Relaxed surfaces of TiV5 (P-1)

Miller indices refer to the conventional cell with roughly a = 4.0 Å, b = 4.7 Å, c = 5.0 Å, alpha = 67.2°, beta = 69.1°, gamma = 72.9°. A slab's termination, or an adsorbate's site, needn't be the most stable one. Unless it was free, the lattice is the bulk crystal's, which may come from another functional.

A (001) slab (4 Ti and 20 V atoms), relaxed in PBEsol with the first 12 atoms held:
24
Lattice="4.0463 0 0 1.4452 4.508 0 0 0 30.2634" pbc="T T F"
Ti 1.819 1.474 11.786
V 3.694 3.065 11.785
V 5.435 4.391 11.787
V 3.844 1.445 13.962
V 1.612 2.976 14.044
V 3.451 4.465 14.003
V 0.021 0.031 16.219
V 1.762 1.357 16.222
Ti 3.638 2.948 16.221
V 3.824 1.431 18.438
V 1.616 2.919 18.397
V 3.431 4.45 18.479
Ti 5.483 4.507 7.335
V 1.9 1.61 7.548
V 3.575 2.873 7.543
V 3.461 4.478 9.535
V 3.847 1.469 9.622
V 1.625 3.021 9.584
V 1.831 1.483 20.64
V 3.594 2.865 20.638
Ti 5.457 4.422 20.655
V 3.432 4.419 22.685
V 3.863 1.492 22.769
V 1.559 2.852 22.773

A (211) slab (6 Ti and 30 V atoms), relaxed in PBEsol:
36
Lattice="5.3862 0 0 -0.2271 7.4838 0 0 0 24.8452" pbc="T T F"
Ti 0.465 0.695 7.257
V 4.041 5.789 7.447
V 3.177 0.69 7.526
V 2.092 3.149 7.508
V 4.833 3.321 7.546
V 1.264 5.642 7.524
V 4.09 1.99 9.349
V 1.397 2.063 9.29
V 4.786 6.958 9.329
V 0.397 4.523 9.403
V 2.097 7.041 9.356
Ti 3.091 4.516 9.452
Ti 0.59 0.899 11.35
V 3.291 0.884 11.42
V 1.374 5.87 11.442
V 4.085 5.977 11.443
V 2.235 3.318 11.507
V 4.95 3.444 11.472
V 1.608 2.366 13.338
V 4.279 2.239 13.374
V 0.551 4.799 13.425
V 4.916 7.191 13.402
V 2.241 7.298 13.403
Ti 3.252 4.784 13.495
Ti 0.751 1.167 15.393
V 3.445 1.161 15.442
V 5.139 3.693 15.496
V 1.518 6.127 15.489
V 4.215 6.21 15.516
V 2.445 3.621 15.555
V 2.579 0.041 17.321
V 4.395 2.362 17.299
V 1.75 2.535 17.337
V 0.665 4.994 17.319
V 4.961 7.379 17.398
Ti 3.378 4.989 17.589

A (120) slab (6 Ti and 30 V atoms), relaxed in PBEsol:
36
Lattice="5.0145 0 0 1.0861 7.958 0 0 0 25.0119" pbc="T T F"
Ti 2.632 6.234 7.319
V 1.791 0.929 7.474
V 4.733 2.167 7.493
V 2.323 3.456 7.599
V 5.053 4.847 7.586
V 5.254 7.61 7.568
V 0.527 0.159 9.434
V 3.549 4.194 9.36
V 1.249 5.498 9.383
V 3.931 6.801 9.44
Ti 3.23 1.527 9.467
V 0.862 2.842 9.453
V 5.065 7.426 11.423
V 1.726 0.743 11.525
V 2.115 3.395 11.496
Ti 4.75 4.77 11.493
V 2.376 6.089 11.499
V 4.435 2.064 11.603
V 0.5 2.679 13.409
V 2.821 1.347 13.516
V 3.209 3.999 13.487
V 3.646 6.612 13.513
Ti 1.272 7.931 13.519
V 0.957 5.275 13.589
Ti 1.705 3.215 15.545
V 4.073 1.901 15.559
V 4.408 4.583 15.578
V 2.091 5.9 15.572
V 4.773 7.203 15.629
V 1.387 0.549 15.651
V 2.613 1.286 17.413
V 0.768 5.09 17.444
V 5.983 7.854 17.426
V 5.218 2.576 17.519
V 3.145 3.813 17.538
Ti 3.39 6.466 17.693

A (122) slab (6 Ti and 30 V atoms), relaxed in PBEsol:
36
Lattice="5.3862 0 0 -2.3857 7.4503 0 0 0 24.952" pbc="T T F"
Ti 2.262 0.777 7.33
V 4.994 0.73 7.541
V 0.629 3.18 7.532
V -1.293 5.735 7.464
V 3.319 3.345 7.571
V 1.515 5.731 7.574
V 4.031 2.057 9.332
V 1.371 2.07 9.405
V -1.978 7.005 9.367
V 0.722 7.033 9.416
Ti -0.311 4.527 9.481
V 2.384 4.569 9.457
V 2.16 0.948 11.425
V 1.398 5.925 11.433
Ti 4.841 0.937 11.452
V 3.214 3.392 11.465
V -1.255 5.957 11.544
V 0.536 3.421 11.582
V 1.168 2.355 13.37
V 0.573 7.27 13.408
V 3.876 2.384 13.487
V -0.455 4.829 13.527
Ti 2.249 4.839 13.5
V -2.08 7.302 13.519
Ti 2.015 1.249 15.471
V 4.706 1.208 15.495
V 0.334 3.706 15.547
V -1.403 6.194 15.536
V 3.059 3.72 15.62
V 1.297 6.222 15.585
V 0.19 0.045 17.378
V 3.772 2.431 17.381
V 1.075 2.596 17.42
V 2.096 5.047 17.411
V 2.997 0.041 17.488
Ti -0.557 4.999 17.622

A (010) slab (4 Ti and 20 V atoms), relaxed in PBEsol with the first 10 atoms held:
24
Lattice="4.0463 0 0 -1.8188 4.6731 0 0 0 31.0981" pbc="T T F"
V 3.466 0.634 12.341
V 1.502 2.751 13.138
V 1.258 0.204 13.767
V -0.804 2.33 14.396
V 1.278 4.446 15.192
Ti 1.072 1.829 15.906
V -0.954 3.886 16.619
V 2.947 1.329 17.416
V 0.885 3.455 18.045
V 0.641 0.908 18.673
Ti 3.796 0.228 7.436
V 1.789 2.16 8.223
V -0.169 4.281 8.816
V -0.33 1.654 9.507
V 1.719 3.801 10.059
V 1.594 1.223 10.9
Ti -0.372 3.271 11.62
V 2.72 3.012 19.461
Ti 2.534 0.379 20.181
V 0.551 2.446 20.949
V -1.424 4.555 21.644
V 2.454 1.978 22.325
V 0.354 4.035 22.893
V 0.168 1.368 23.477

A (1-11) slab (5 Ti and 25 V atoms), relaxed in PBEsol:
30
Lattice="5.1768 0 0 1.0795 7.0224 0 0 0 23.6708" pbc="T T F"
Ti 4.514 4.131 7.35
V 1.364 0.601 7.497
V 4.171 1.651 7.488
V 4.916 6.632 7.53
V 1.801 2.991 7.579
V 2.056 5.301 7.551
Ti 2.76 1.22 9.648
V 5.516 2.415 9.598
V 3.15 3.652 9.618
V 5.884 4.735 9.585
V 3.5 5.835 9.572
V 0.043 0.061 9.663
V 4.161 1.844 11.835
V 1.768 2.925 11.788
V 4.566 4.179 11.828
Ti 2.113 5.355 11.835
V 4.836 6.531 11.843
V 1.378 0.763 11.883
Ti 0.386 2.468 14.022
V 3.102 3.626 14.007
V 5.172 0.035 14.053
V 2.806 1.272 14.073
V 5.902 4.875 14.099
V 3.518 5.975 14.086
V 1.345 0.696 16.092
V 4.486 4.078 16.14
V 2.169 5.409 16.12
V 4.152 2.037 16.182
V 1.782 3.086 16.174
Ti 4.888 6.579 16.321

A (-111) slab (5 Ti and 25 V atoms), relaxed in PBEsol:
30
Lattice="5.3862 0 0 2.1586 6.769 0 0 0 23.6434" pbc="T T F"
Ti 5.113 3.385 7.369
V 4.325 0.985 7.478
V 3.154 5.623 7.512
V 5.861 5.787 7.507
V 1.698 1.098 7.562
V 2.438 3.397 7.557
V 2.687 0.009 9.638
V 0.753 2.328 9.603
V 3.447 2.252 9.57
V 6.782 4.447 9.559
V 4.12 4.513 9.611
Ti 2.159 6.762 9.659
V 1.672 1.076 11.782
Ti 2.439 3.397 11.822
V 5.132 3.397 11.822
V 5.872 5.625 11.78
V 4.392 1.168 11.863
V 3.206 5.718 11.862
V 0.032 0.016 14.005
Ti 2.719 0.031 13.984
V 0.759 2.281 14.033
V 4.125 4.466 14.04
V 3.483 2.347 14.085
V 6.817 4.542 14.074
V 4.404 1.006 16.137
V 1.724 1.17 16.131
V 2.44 3.397 16.087
V 3.181 5.696 16.081
V 5.939 5.809 16.165
Ti 5.151 3.408 16.274

A (111) slab (5 Ti and 25 V atoms), relaxed in PBEsol:
30
Lattice="5.1768 0 0 -2.4027 4.6168 0 0 0 30.516" pbc="T T F"
V 3.328 0.707 7.518
V -0.822 3.21 7.519
Ti 1.757 2.78 8.378
V 0.367 0.445 8.617
V 2.766 0.157 9.513
V -1.031 2.447 9.568
V 1.362 2.087 10.783
V 2.692 4.418 10.787
V 3.773 1.844 11.864
Ti -0.014 4.153 11.871
V 1.007 1.592 12.909
V 2.438 3.839 12.999
V 3.347 1.19 14.132
V -0.388 3.44 14.208
Ti 0.615 0.878 15.258
V 2.002 3.186 15.258
V -0.784 2.931 16.308
V 3.06 0.565 16.384
V 1.566 2.533 17.517
V 0.224 0.163 17.607
Ti 4.019 2.219 18.645
V 0.231 4.528 18.652
V 1.312 1.954 19.729
V 2.642 4.285 19.733
V -0.141 3.925 20.948
V 3.641 1.598 21.003
V 0.864 1.31 21.899
Ti 2.247 3.591 22.138
V 3.079 1.048 22.998
V -0.351 3.162 22.997

A (110) slab (10 Ti and 50 V atoms), relaxed in PBEsol:
60
Lattice="5.2046 0 0 0.7352 10.002 0 0 0 30.2388" pbc="T T F"
V 4.32 6.737 7.634
V 5.332 9.167 8.039
V 5.12 4.142 8.07
V 0.925 1.25 8.513
V 1.347 6.208 8.475
Ti 2.419 3.466 8.784
Ti 2.724 8.522 8.799
V 3.392 0.709 9.464
V 3.818 5.737 9.466
V 4.877 2.967 9.872
V 5.153 7.978 9.875
V 0.611 0.119 10.399
V 1.023 5.072 10.449
V 1.97 2.292 10.939
V 2.316 7.313 11.02
V 3.369 4.493 11.481
V 3.711 9.517 11.506
Ti 4.41 1.77 12.017
Ti 4.798 6.773 12.034
V 0.619 4.041 12.557
V 0.975 9.058 12.551
V 1.672 1.267 12.977
V 2.055 6.28 12.967
V 2.992 3.436 13.579
V 3.375 8.459 13.56
V 3.967 0.65 14.153
V 4.327 5.641 14.157
V 5.404 2.876 14.559
V 5.774 7.876 14.591
Ti 1.23 0.14 15.119
Ti 1.597 5.141 15.119
V 2.625 2.407 15.647
V 2.995 7.406 15.679
V 4.072 4.642 16.082
V 4.432 9.633 16.086
V 5.024 1.824 16.678
V 5.407 6.847 16.66
V 1.14 4.003 17.272
V 1.522 9.016 17.262
V 2.22 1.224 17.688
V 2.576 6.242 17.682
Ti 3.601 3.51 18.205
Ti 3.99 8.512 18.222
V 4.688 0.766 18.733
V 5.03 5.79 18.757
V 0.879 2.969 19.218
V 1.225 7.991 19.299
V 1.848 0.162 19.84
V 2.172 5.211 19.789
V 3.246 2.305 20.364
V 3.522 7.316 20.367
V 4.582 4.546 20.773
V 5.007 9.573 20.775
Ti 0.471 1.761 21.44
Ti 0.776 6.817 21.455
V 2.269 9.033 21.725
V 1.848 4.075 21.764
V 3.067 1.116 22.2
V 3.279 6.14 22.169
V 4.079 3.546 22.605

A (011) slab (4 Ti and 20 V atoms), relaxed in PBEsol with the first 8 atoms held:
24
Lattice="4.0463 0 0 -0.3736 5.3732 0 0 0 28.3766" pbc="T T F"
V 3.47 0.733 12.276
V 3.321 3.445 12.383
V 1.015 4.192 13.479
V 1.239 1.53 13.586
V 3.077 2.405 14.791
Ti 2.89 5.091 14.791
V 0.869 3.279 15.996
V 1.093 0.618 16.103
Ti 3.41 5.148 7.368
V 3.659 2.522 7.65
V 1.457 3.556 8.635
V 1.639 0.81 8.662
V 3.552 1.607 9.746
V 3.381 4.318 9.829
Ti 1.444 2.53 11.103
V 1.226 5.228 11.093
V 2.832 1.357 17.18
V 2.663 4.059 17.266
Ti 0.695 2.289 18.514
V 0.499 4.973 18.521
V 2.742 0.411 19.742
V 2.578 3.147 19.818
V 0.371 1.247 20.813
V 0.137 4.016 20.799

A (112) slab (10 Ti and 50 V atoms), relaxed in PBEsol:
60
Lattice="6.5085 0 0 1.2675 10.3317 0 0 0 26.7293" pbc="T T F"
V 7.134 8.396 7.639
V 2.798 2.014 8.021
V 3.312 7.157 7.978
V 5.278 0.598 8.321
V 5.903 6.004 8.332
Ti 2.763 9.778 8.437
Ti 2.056 4.611 8.488
V 4.699 3.288 8.923
V 5.365 8.451 8.978
V 1.028 1.975 9.272
V 1.559 7.15 9.374
V 4.158 5.78 9.742
V 3.555 0.623 9.802
V 6.75 4.423 10.134
V 7.427 9.586 10.14
V 2.941 3.132 10.505
V 3.564 8.28 10.538
Ti 5.629 1.79 10.903
Ti 6.18 6.936 11.021
V 1.685 0.443 11.321
V 2.297 5.629 11.316
V 5.058 4.302 11.679
V 5.696 9.504 11.759
V 1.159 2.949 12.172
V 1.774 8.143 12.196
V 3.739 1.552 12.613
V 4.351 6.731 12.624
V 6.482 0.276 13.014
V 7.112 5.396 13.005
Ti 3.257 4.096 13.355
Ti 3.877 9.279 13.375
V 5.892 2.767 13.716
V 6.53 7.978 13.724
V 2.127 1.491 14.116
V 2.782 6.643 14.105
V 5.359 5.231 14.533
V 4.707 0.093 14.557
V 1.437 3.87 14.971
V 2.075 9.072 15.051
V 4.181 2.599 15.409
V 4.836 7.746 15.414
Ti 0.953 6.439 15.708
Ti 0.237 1.252 15.826
V 3.57 5.094 16.191
V 4.193 10.242 16.224
V 6.215 3.788 16.589
V 6.892 8.951 16.595
V 2.311 2.42 16.927
V 2.976 7.594 16.987
V 5.574 6.224 17.355
V 4.838 1.067 17.457
V 1.769 4.924 17.751
V 2.434 10.086 17.807
Ti 5.077 8.763 18.241
Ti 4.37 3.596 18.292
V 0.588 2.444 18.408
V 1.231 7.37 18.397
V 3.068 1.028 18.708
V 3.822 6.217 18.752
V 6.507 4.978 19.09

A (100) slab (4 Ti and 20 V atoms), relaxed in PBEsol with the first 8 atoms held:
24
Lattice="4.734 0 0 1.9587 4.6161 0 0 0 28.2568" pbc="T T F"
V 3.838 4.128 12.247
V 5.117 1.781 12.254
Ti 2.471 2.14 13.504
V 5.817 4.448 13.504
V 1.103 0.153 14.76
V 4.558 2.5 14.753
V 3.115 0.582 15.949
V 1.618 2.851 15.956
V 2.064 0.424 7.49
V 5.351 2.778 7.544
V 3.863 0.672 8.512
V 2.529 3.011 8.572
Ti 1.175 1.068 9.8
V 4.539 3.383 9.782
V 3.318 1.422 11.067
V 1.834 3.7 11.101
V 5.106 0.897 17.171
Ti 3.721 3.224 17.184
V 2.442 1.231 18.49
V 5.876 3.598 18.49
V 4.549 1.713 19.537
V 3.106 4.027 19.685
V 1.765 1.884 20.658
Ti 5.384 4.367 20.882

A (101) slab (10 Ti and 50 V atoms), relaxed in PBEsol:
60
Lattice="4.734 0 0 1.4469 10.252 0 0 0 31.3669" pbc="T T F"
V 3.168 1.546 7.674
V 4.007 4.07 8.126
V 4.957 9.145 8.192
V 0.284 0.922 8.548
V 5.577 6.069 8.606
Ti 1.628 3.304 8.881
Ti 2.443 8.293 8.891
V 2.414 0.389 9.656
V 3.056 5.52 9.675
V 3.835 2.633 10.111
V 4.616 7.745 10.128
V 5.182 4.799 10.643
V 5.992 9.894 10.682
V 1.065 1.952 11.224
V 1.808 7.031 11.169
V 2.478 4.101 11.812
V 3.244 9.22 11.796
Ti 3.182 1.269 12.349
Ti 3.92 6.395 12.373
V 4.552 3.546 12.894
V 5.306 8.674 12.89
V 0.548 0.612 13.46
V 1.275 5.728 13.457
V 1.805 2.856 14.019
V 2.53 7.972 14.025
V 3.063 5.106 14.566
V 3.788 10.224 14.564
V 3.786 2.168 15.109
V 4.516 7.3 15.105
Ti 5.153 4.454 15.683
Ti 5.876 9.58 15.683
V 1.056 1.608 16.262
V 1.785 6.74 16.258
V 2.509 3.802 16.8
V 3.23 8.936 16.803
V 3.042 0.936 17.342
V 3.766 6.051 17.348
V 4.296 3.18 17.91
V 5.023 8.296 17.906
V 0.266 0.234 18.477
V 1.019 5.362 18.473
Ti 1.652 2.513 18.994
Ti 2.39 7.639 19.018
V 3.094 4.807 19.555
V 3.774 9.94 19.571
V 4.507 6.956 20.143
V 3.764 1.876 20.198
V 5.124 4.109 20.724
V 5.761 9.266 20.685
V 0.956 1.162 21.239
V 1.737 6.275 21.256
V 2.515 3.388 21.692
V 3.158 8.519 21.711
Ti 3.129 0.615 22.476
Ti 3.944 5.604 22.486
V 4.729 2.839 22.761
V 5.287 7.986 22.819
V 1.564 4.838 23.241
V 2.061 10.015 23.175
V 2.403 7.362 23.693

A (10-1) slab (10 Ti and 50 V atoms), relaxed in PBEsol:
60
Lattice="4.734 0 0 1.6541 13.5698 0 0 0 27.2919" pbc="T T F"
V 2.75 1.844 7.659
V 0.765 5.452 8.106
V 3.907 12.479 8.081
V 5.033 2.77 8.411
V 3.636 9.663 8.411
Ti 6.11 13.54 8.488
Ti 3.019 6.689 8.557
V 2.457 3.832 9.024
V 5.524 10.65 8.963
V 5.17 7.676 9.403
V 1.86 0.874 9.534
V 2.888 11.576 9.882
V 4.482 4.804 9.957
V 2.328 8.683 10.221
V 3.837 1.9 10.268
V 1.784 5.808 10.656
V 4.965 12.589 10.692
Ti 4.389 9.666 11.078
Ti 1.212 2.901 11.201
V 0.599 0.014 11.539
V 3.819 6.812 11.511
V 3.328 3.897 11.992
V 1.753 10.668 11.957
V 1.08 7.76 12.319
V 2.658 0.986 12.39
V 5.12 4.865 12.842
V 3.568 11.624 12.791
V 3.061 8.713 13.238
V 4.622 1.942 13.312
Ti 2.471 5.833 13.646
Ti 5.665 12.617 13.646
V 5.053 9.723 13.979
V 1.88 2.952 14.054
V 1.373 0.041 14.501
V 4.556 6.8 14.45
V 2.283 10.679 14.902
V 3.861 3.905 14.973
V 3.188 0.997 15.335
V 1.613 7.768 15.3
V 1.122 4.853 15.781
V 4.342 11.651 15.753
Ti 3.729 8.764 16.091
Ti 0.552 1.999 16.214
V 3.157 5.857 16.636
V 1.631 12.645 16.6
V 5.838 9.765 17.024
V 2.614 2.982 17.071
V 5.194 6.861 17.335
V 2.053 0.089 17.409
V 3.081 10.791 17.758
V 4.505 3.989 17.889
V 4.151 1.015 18.329
V 2.484 7.833 18.268
Ti 1.922 4.976 18.735
Ti 5.219 11.695 18.804
V 1.305 2.002 18.881
V 4.642 8.895 18.881
V 4.177 6.213 19.186
V 2.689 12.756 19.21
V 2.191 9.821 19.633

A (1-10) slab (10 Ti and 50 V atoms), relaxed in PBEsol:
60
Lattice="7.1048 0 0 -2.423 8.8691 0 0 0 27.5689" pbc="T T F"
V 5.26 6.667 7.569
V 0.765 6.559 7.736
V 3.261 6.648 7.657
Ti 3.967 0.014 8.618
Ti -0.762 4.395 8.571
V 3.931 4.454 8.704
V -0.955 8.822 8.68
V 4.115 8.832 8.741
V 1.716 4.477 8.768
V 2.418 2.183 9.931
V 0.069 2.21 9.952
V 4.793 2.238 9.976
V -0.003 6.653 9.967
V 2.403 6.679 9.99
V 4.737 6.573 10.054
V 0.726 4.409 11.155
Ti 3.164 4.418 11.237
V 5.625 4.389 11.206
V 0.847 8.864 11.214
V 3.062 8.868 11.161
Ti -1.6 8.85 11.252
V 1.605 2.241 12.513
V 3.975 2.189 12.491
V 6.351 2.152 12.497
V -0.744 6.626 12.465
V 1.609 6.601 12.482
V 3.97 6.664 12.524
V 4.708 4.397 13.731
V -0.054 8.855 13.718
Ti 0.063 4.409 13.784
V 2.523 4.42 13.838
Ti 2.404 8.843 13.784
V -2.242 8.831 13.85
V 3.261 2.154 15.045
V 0.871 2.192 15.104
V 5.622 2.216 15.087
V -1.479 6.577 15.056
V 3.256 6.629 15.078
V 0.88 6.665 15.072
Ti 4.068 4.4 16.332
Ti -0.696 8.837 16.317
V -0.599 4.409 16.414
V 1.606 4.429 16.363
V 1.746 8.819 16.408
V 3.962 8.823 16.355
V 2.495 2.244 17.515
V 4.828 2.138 17.579
V 0.13 2.165 17.602
V 0.057 6.607 17.616
V 2.438 6.58 17.593
V 4.814 6.635 17.638
V 5.516 4.341 18.801
V 0.694 8.854 18.828
V 3.301 4.364 18.865
V -1.342 8.865 18.889
Ti 0.889 4.423 18.998
Ti 3.265 8.804 18.951
V 6.467 2.259 19.833
V 3.97 2.17 19.912
V 1.972 2.151 20
